Relaxed structures: P4/mmm MnGa(001) on P4/nmm Bi2OS2(001)

2 cells of MnGa(001) on 1 of Bi2OS2(001), with [1-10] along [100]; the film is strained by +1.0% and +1.0% in the plane and −1.1% along its normal. The learned potential PET-MAD placed the film on the substrate, for up to three pairs of terminations. DFT then relaxed up to 6 Å on each side of the interface, with the rest of the substrate held and the rest of the film rigid, and the same atoms of each slab alone.

The interface (8 Bi, 8 Ga, 8 Mn, 4 O and 8 S atoms), relaxed in r2SCAN+rVV10:
36
Lattice="3.9508 0 0 0 3.9508 0 0 0 53.76" pbc="T T F"
S 0.004 1.98 6.754
Bi 1.967 0.002 7.097
S 1.976 0.002 9.582
Bi 0 1.975 10.917
O 0 0 12.172
O 1.975 1.975 12.172
Bi 1.975 0 13.427
S 0 1.975 14.778
Bi 0 1.975 17.282
S 1.975 0 17.643
S 0 1.975 20.621
Bi 1.975 0 20.982
S 1.975 0 23.486
Bi 0 1.975 24.837
O 0 0 26.092
O 1.975 1.975 26.092
Bi 1.975 0 27.347
S 3.949 1.945 28.87
Bi 3.745 3.928 30.788
S 3.043 1.937 32.845
Mn 1.041 1.932 34.337
Mn 3.023 3.909 34.367
Ga 1.042 3.906 36.133
Ga 3.01 1.931 36.188
Mn 1.032 1.929 37.981
Mn 3.009 3.904 37.982
Ga 3.007 1.928 39.789
Ga 1.031 3.903 39.789
Mn 1.031 1.928 41.589
Mn 3.007 3.903 41.589
Ga 3.007 1.928 43.39
Ga 1.031 3.903 43.39
Mn 1.031 1.928 45.191
Mn 3.007 3.903 45.191
Ga 3.007 1.928 46.991
Ga 1.031 3.903 46.991

The strained slab of P4/mmm MnGa(001) alone (8 Ga and 8 Mn atoms), relaxed in r2SCAN+rVV10:
16
Lattice="3.9508 0 0 0 3.9508 0 0 0 25.92" pbc="T T F"
Mn 1.009 1.917 6.681
Mn 2.984 3.892 6.681
Ga 2.984 1.917 8.464
Ga 1.009 3.892 8.464
Mn 1.009 1.917 10.255
Mn 2.984 3.892 10.255
Ga 2.984 1.917 12.06
Ga 1.009 3.892 12.06
Mn 1.009 1.917 13.86
Mn 2.984 3.892 13.86
Ga 2.984 1.917 15.661
Ga 1.009 3.892 15.661
Mn 1.009 1.917 17.462
Mn 2.984 3.892 17.462
Ga 2.984 1.917 19.262
Ga 1.009 3.892 19.262
